Relaxed structures from a DFT study of C at the coincidence interface of Rh(111) with β-Si3N4(0001)

They can include metastable forms and reference structures, such as a clean host or a free molecule. Learned potentials proposed many of the starting structures, and made any amorphous part.

A slab (CN96Rh125Si72), relaxed in r2SCAN with the first 67 atoms held:
294
Lattice="13.4368 0 0 -6.7184 11.6366 0 0 0 34" pbc="T T F"
N 11.208 1.063 15.329
N 2.041 1.396 15.323
N 6.912 1.42 15.329
N 4.489 4.951 15.323
N 0.187 5.293 15.323
N 8.804 5.268 15.328
N -2.246 8.872 15.328
N 6.876 9.137 15.328
N 2.033 9.157 15.329
Si 5.164 1.599 15.392
Si -1.199 2.487 15.392
Si 9.484 3.669 15.429
Si -1.53 5.523 15.445
Si 5.546 6.323 15.445
Si 2.751 7.554 15.392
Si 5.152 9.348 15.429
Si -1.201 10.26 15.429
Si -4.018 11.432 15.445
N -2.229 3.907 15.501
N 4.496 7.736 15.501
N -2.269 11.634 15.501
N 2.239 3.88 16.629
N 8.957 0.001 16.717
Si 1.521 2.249 16.732
N -0.155 2.424 16.71
N 4.697 2.535 16.71
Si 4.01 4.074 16.732
Si 1.185 5.317 16.732
N 2.175 6.682 16.71
N -4.48 7.759 16.713
Si 10.708 0.245 16.761
Si 7.87 1.396 16.761
N 9.006 2.753 16.848
Si 8.342 6.039 16.802
N 6.59 6.101 16.846
N -1.86 6.539 16.846
Si -2.683 8.087 16.802
Si 7.775 9.151 16.802
Si 1.574 9.999 16.761
N 4.597 10.22 16.848
N -0.169 10.304 16.848
N -4.733 10.638 16.846
Rh 6.217 4.757 18.527
Rh -0.51 6.887 18.527
Rh -5.709 11.633 18.527
Rh 10.272 2.327 18.563
Rh 8.904 4.658 18.646
Rh -1.767 9.263 18.646
Rh 3.595 9.336 18.563
Rh 6.298 9.356 18.646
Rh -0.433 11.614 18.563
Rh -0.466 2.344 18.696
Rh 4.921 2.306 18.696
Rh 2.261 6.99 18.696
Rh 3.647 0.03 18.823
Rh 8.957 0.001 18.842
Rh 11.728 0.05 18.779
Rh 7.529 2.376 18.779
Rh -1.799 4.586 18.823
Rh -3.114 6.835 18.813
Rh 4.869 7.025 18.823
Rh 7.474 7.038 18.813
Rh 0.896 9.214 18.779
Rh -4.362 9.404 18.813
Rh 2.267 2.317 18.878
Rh 0.871 4.637 18.878
Rh 3.578 4.686 18.878
C 2.073 8.094 6.264
N 4.46 0.018 6.498
N -2.204 3.852 6.493
Si 5.852 6.174 6.489
N 4.692 7.721 6.47
N 11.197 1.014 6.683
N 2.007 1.423 6.694
N 6.93 1.398 6.689
N 0.218 5.304 6.729
N 8.887 5.343 6.744
N -2.216 8.794 6.716
N 1.716 9.127 6.689
N 7.006 9.306 6.709
N 4.248 5.273 6.832
Si 5.346 1.463 6.925
Si 12.023 2.364 6.931
Si 9.548 3.907 6.948
Si 3.387 6.743 6.931
Si 5.425 9.155 6.943
Si 2.763 0.037 6.952
Si -1.367 5.315 6.966
Si -1.462 10.179 6.966
Si 10.73 0.151 8.047
Si 7.928 1.438 8.045
N 2.242 11.629 8.038
Si 1.513 2.253 8.07
N 4.687 2.506 8.107
N 2.199 3.856 8.101
Si 3.91 4.125 8.106
Si 1.15 5.257 8.127
Si 8.296 6.158 8.102
N -4.454 7.774 8.118
Si -2.725 7.944 8.084
Si 7.95 9.188 8.076
N 4.632 10.128 8.131
N -0.242 2.482 8.159
N 9.012 2.826 8.158
N -2.036 6.304 8.187
N 6.554 6.261 8.151
N 2.298 6.606 8.25
Si 1.462 10.118 8.176
N -0.262 10.295 8.185
N -4.392 10.595 8.188
N 4.493 7.734 9.535
N 1.957 9.163 9.549
N 4.487 0.04 9.558
N 11.227 0.971 9.566
N 1.969 1.42 9.587
N 6.971 1.48 9.562
Si 5.223 1.658 9.607
Si -1.213 2.421 9.626
Si 9.439 3.706 9.64
N 11.198 3.863 9.563
N 4.5 4.875 9.586
N 0.215 5.326 9.622
N 8.741 5.298 9.614
Si 5.551 6.291 9.563
Si 2.738 7.565 9.615
N -2.204 8.766 9.602
N 6.962 9.228 9.583
Si 5.209 9.348 9.617
Si -3.996 11.478 9.65
Si -1.529 5.485 9.659
Si -1.234 10.216 9.664
Si 10.706 0.17 11.017
Si 7.927 1.421 11.02
Si 1.526 2.279 11.03
N -0.229 2.442 11.045
N 4.715 2.47 11.039
N 2.238 3.886 11.033
Si 3.986 4.076 11.034
Si 1.203 5.307 11.046
Si 8.247 6.15 11.039
N 6.494 6.317 11.042
N -4.481 7.761 11.044
Si -2.739 7.948 11.044
Si 7.921 9.177 11.031
Si 1.524 10.028 11.034
N 4.695 10.195 11.045
N 2.235 11.628 11
N 8.96 2.841 11.061
N -2.018 6.341 11.078
N 2.227 6.745 11.053
N -0.226 10.216 11.066
N -4.475 10.606 11.065
N 4.476 0 12.505
N 11.212 1.015 12.46
N 1.999 1.411 12.47
N 6.945 1.441 12.462
Si 5.191 1.609 12.489
Si -1.206 2.456 12.494
Si 9.45 3.693 12.515
N -2.24 3.881 12.509
N 4.5 4.908 12.472
N 0.219 5.329 12.482
N 8.719 5.289 12.484
Si -1.532 5.493 12.53
Si 5.528 6.336 12.502
Si 2.738 7.569 12.498
N 4.484 7.755 12.503
N -2.222 8.789 12.484
N 1.998 9.172 12.467
N 6.938 9.204 12.475
Si 5.189 9.36 12.507
Si -1.207 10.22 12.523
Si -3.994 11.446 12.524
N 8.957 0.002 13.925
Si 10.707 0.183 13.912
Si 7.923 1.424 13.912
Si 1.525 2.27 13.912
N -0.228 2.449 13.918
N 4.71 2.458 13.916
N 2.24 3.88 13.92
Si 3.993 4.068 13.912
Si 1.204 5.305 13.917
Si 8.255 6.145 13.928
N 2.237 6.73 13.922
N 8.955 7.759 13.941
Si -2.737 7.96 13.931
Si 7.908 9.17 13.926
Si 1.526 10.033 13.916
N 4.696 10.21 13.948
N 8.963 2.841 13.952
N 6.506 6.32 13.954
N -2.011 6.358 13.965
N -0.222 10.222 13.954
N -4.502 10.6 13.96
Rh 6.286 1.527 20.85
Rh 11.618 1.546 20.849
Rh 2.25 8.557 20.849
Rh 0.89 1.525 20.923
Rh 4.948 3.886 20.922
Rh 0.877 6.219 20.921
Rh 8.921 6.187 20.914
Rh -3.104 8.509 20.913
Rh 4.916 8.555 20.949
Rh 7.617 8.57 20.913
Rh 3.631 1.541 20.979
Rh 8.952 1.556 20.959
Rh -0.479 3.839 20.98
Rh 2.238 3.873 21.031
Rh 7.598 3.892 20.963
Rh 10.286 3.854 20.952
Rh -1.786 6.185 20.963
Rh 3.565 6.25 20.98
Rh 6.25 6.206 20.964
Rh -0.454 8.509 20.964
Rh 0.889 10.85 20.958
Rh -4.467 10.874 20.964
Rh -1.767 10.856 20.953
Rh 3.593 10.858 20.961
Rh 6.292 10.864 20.966
Rh -0.441 0.774 23.133
Rh 2.244 0.775 23.149
Rh 4.942 0.774 23.14
Rh 7.616 0.777 23.129
Rh 10.303 0.769 23.128
Rh 6.266 3.106 23.133
Rh 8.947 3.106 23.143
Rh 11.637 3.084 23.143
Rh -0.449 5.422 23.149
Rh 4.921 5.43 23.149
Rh 10.289 5.418 23.131
Rh 0.89 7.748 23.133
Rh 3.574 7.769 23.14
Rh 6.268 7.77 23.129
Rh 8.957 7.754 23.092
Rh -3.122 10.076 23.132
Rh -0.45 10.069 23.144
Rh 2.234 10.081 23.13
Rh 4.938 10.088 23.145
Rh 0.886 3.101 23.166
Rh 3.585 3.092 23.166
Rh 2.244 5.435 23.165
Rh 7.595 5.436 23.152
Rh -1.791 7.735 23.152
Rh -5.806 10.092 23.155
Rh 0.891 0 25.324
Rh 11.642 0.001 25.324
Rh -0.458 2.321 25.312
Rh 2.241 2.323 25.338
Rh 4.934 2.318 25.312
Rh 7.61 2.319 25.323
Rh 10.294 2.321 25.304
Rh -1.798 4.646 25.324
Rh 0.894 4.648 25.338
Rh 6.268 4.646 25.323
Rh 3.58 4.652 25.336
Rh 8.953 4.65 25.319
Rh -3.144 6.975 25.298
Rh -0.443 6.979 25.323
Rh 2.241 6.989 25.311
Rh 4.925 6.986 25.324
Rh 7.614 6.988 25.297
Rh -4.472 9.301 25.3
Rh -1.789 9.302 25.32
Rh 0.9 9.306 25.324
Rh 3.584 9.312 25.304
Rh 6.272 9.307 25.32
Rh -3.129 11.629 25.325
Rh -0.444 11.63 25.304
Rh 2.239 11.632 25.312
Rh 3.587 1.547 27.479
Rh 6.271 1.546 27.471
Rh 8.954 1.548 27.47
Rh 0.894 1.55 27.476
Rh 11.64 1.553 27.471
Rh -0.455 3.876 27.481
Rh 2.239 3.879 27.492
Rh 4.926 3.878 27.475
Rh 7.612 3.88 27.478
Rh 10.298 3.88 27.475
Rh -1.791 6.208 27.46
Rh 0.896 6.208 27.474
Rh 3.584 6.211 27.479
Rh 6.272 6.205 27.46
Rh 8.956 6.209 27.46
Rh -3.139 8.531 27.462
Rh -0.449 8.531 27.479
Rh 2.243 8.535 27.471
Rh 4.927 8.535 27.475
Rh 7.617 8.531 27.463
Rh -4.483 10.861 27.462
Rh -1.791 10.859 27.476
Rh 0.899 10.861 27.471
Rh 3.581 10.865 27.472
Rh 6.271 10.862 27.478
